Relaxed crystal structures

CsLaO2 (P63/mmc), relaxed in r2SCAN:
{"group": "P6_3/mmc", "cell": {"a": 3.769, "c": 13.757}, "sites": [["Cs", "2d", "1/3", "2/3", 0.75], ["La", "2a", 0, 0, 0], ["O", "4f", "1/3", "2/3", 0.0856]]}

NaLaO2 (I41/amd), relaxed in r2SCAN:
{"group": "I4_1/amd", "origin": 1, "cell": {"a": 4.802, "c": 11.404}, "sites": [["La", "4a", 0, 0, 0], ["Na", "4b", 0, 0, 0.5], ["O", "8e", 0, 0, 0.2164]]}

NaLaO2 (R-3m), relaxed in r2SCAN:
{"group": "R-3m", "cell": {"a": 3.667, "c": 16.596}, "sites": [["Na", "3a", 0, 0, 0], ["La", "3b", 0, 0, 0.5], ["O", "6c", 0, 0, 0.24]]}

Cs2LaAcO4 (P-3m1), relaxed in r2SCAN:
{"group": "P-3m1", "cell": {"a": 3.833, "c": 13.817}, "sites": [["Cs", "2d", "1/3", "2/3", 0.7536], ["La", "1a", 0, 0, 0], ["Ac", "1b", 0, 0, 0.5], ["O", "2d", "1/3", "2/3", 0.0834], ["O", "2d", "1/3", "2/3", 0.4097]]}

TlLaO2 (R-3m), relaxed in r2SCAN:
{"group": "R-3m", "cell": {"a": 3.741, "c": 19.102}, "sites": [["Tl", "3a", 0, 0, 0], ["La", "3b", 0, 0, 0.5], ["O", "6c", 0, 0, 0.2271]]}

FrLaO2 (P63/mmc), relaxed in r2SCAN:
{"group": "P6_3/mmc", "cell": {"a": 3.798, "c": 14.009}, "sites": [["Fr", "2d", "1/3", "2/3", 0.75], ["La", "2a", 0, 0, 0], ["O", "4f", "1/3", "2/3", 0.0831]]}

BaLa2ZnO5 (I4/mcm), relaxed in r2SCAN:
{"group": "I4/mcm", "cell": {"a": 6.905, "c": 11.587}, "sites": [["Ba", "4a", 0, 0, 0.25], ["La", "8h", 0.1748, 0.6748, 0], ["Zn", "4b", 0, 0.5, 0.25], ["O", "4c", 0, 0, 0], ["O", "16l", 0.3547, 0.8547, 0.1339]]}

FrLaO2 (R-3m), relaxed in r2SCAN:
{"group": "R-3m", "cell": {"a": 3.797, "c": 21.07}, "sites": [["Fr", "3a", 0, 0, 0], ["La", "3b", 0, 0, 0.5], ["O", "6c", 0, 0, 0.222]]}

FrLaO2 (I-42d), relaxed in r2SCAN:
{"group": "I-42d", "cell": {"a": 6.713, "c": 9.62}, "sites": [["La", "4a", 0, 0, 0], ["Fr", "4b", 0, 0, 0.5], ["O", "8d", 0.1459, 0.25, 0.125]]}
